Relaxed surfaces of NiAu5Ca6 (P4/mmm)

Miller indices refer to the conventional cell with roughly a = 5.2 Å, c = 10.9 Å. A slab's termination, or an adsorbate's site, needn't be the most stable one. Unless it was free, the lattice is the bulk crystal's, which may come from another functional.

A (001) slab (5 Au, 6 Ca and 1 Ni atoms), relaxed in RPBE with the first 4 atoms held:
12
Lattice="5.1945 0 0 0 5.1945 0 0 0 24.2207" pbc="T T F"
Ca 2.597 0 11.06
Ca 0 2.597 11.06
Au 0 0 12.864
Au 2.597 2.597 12.943
Ca 2.597 0 7.599
Ca 0 2.597 7.599
Ni 0 0 9.147
Au 2.597 2.597 9.221
Ca 2.597 0 14.809
Ca 0 2.597 14.809
Au 0 0 16.414
Au 2.597 2.597 16.413

A (001) slab with CO added as an adsorbate (5 Au, 1 C, 6 Ca, 1 Ni and 1 O atoms), relaxed in RPBE with the first 8 atoms held:
14
Lattice="5.1945 0 0 0 5.1945 0 0 0 24.2207" pbc="T T F"
Au 0 0 6.557
Au 2.597 2.597 6.558
Ca 2.597 0 8.161
Ca 0 2.597 8.161
Au 2.597 2.597 10.027
Au 0 0 10.107
Ca 2.597 0 11.911
Ca 0 2.597 11.911
Au 2.667 2.664 13.72
Ni 0.098 0.087 13.95
Ca 2.711 0.11 15.46
Ca 0.117 2.7 15.461
C 0.11 0.099 15.766
O 0.805 0.794 16.656
